Relaxed surfaces of ThNiRhGa2 (P4/nmm)

Miller indices refer to the conventional cell with roughly a = 4.2 Å, c = 9.7 Å. A slab's termination, or an adsorbate's site, needn't be the most stable one. Unless it was free, the lattice is the bulk crystal's, which may come from another functional.

A (112) slab with C added as an adsorbate (CGa12Ni6Rh6Th6), relaxed in RPBE with the first 18 atoms held:
31
Lattice="6.0669 0 0 0 11.6021 0 0 0 22.0839" pbc="T T F"
Ga 0 10.659 6.176
Rh 1.526 8.858 6.953
Rh 4.54 8.858 6.953
Ga 1.495 2.699 7.412
Ga 4.572 2.699 7.412
Th 3.033 11.351 7.358
Ni 0 4.591 7.525
Ga 0 6.924 7.5
Th 3.033 5.686 7.648
Ni 0 0.837 7.756
Ga 3.033 8.684 8.943
Ni 3.033 2.964 9.342
Th 0 9.691 9.348
Ga 1.454 1.042 9.792
Ga 4.613 1.042 9.792
Rh 1.437 6.843 9.792
Rh 4.63 6.843 9.792
Th 0 3.996 10.235
Ni 2.889 10.709 10.274
Ga 3.07 4.992 10.636
Ni 5.965 1.289 11.819
Th 3.03 8.005 11.947
Ga 6.052 6.854 12.05
Ni 0.111 9.182 12.058
Ga 4.541 10.935 12.065
Th 3.163 2.364 12.36
Ga 1.574 11.057 12.417
Rh 4.672 4.809 12.609
Rh 1.583 5.031 12.564
C 1.189 1.351 13.16
Ga 0.279 3.149 13.576
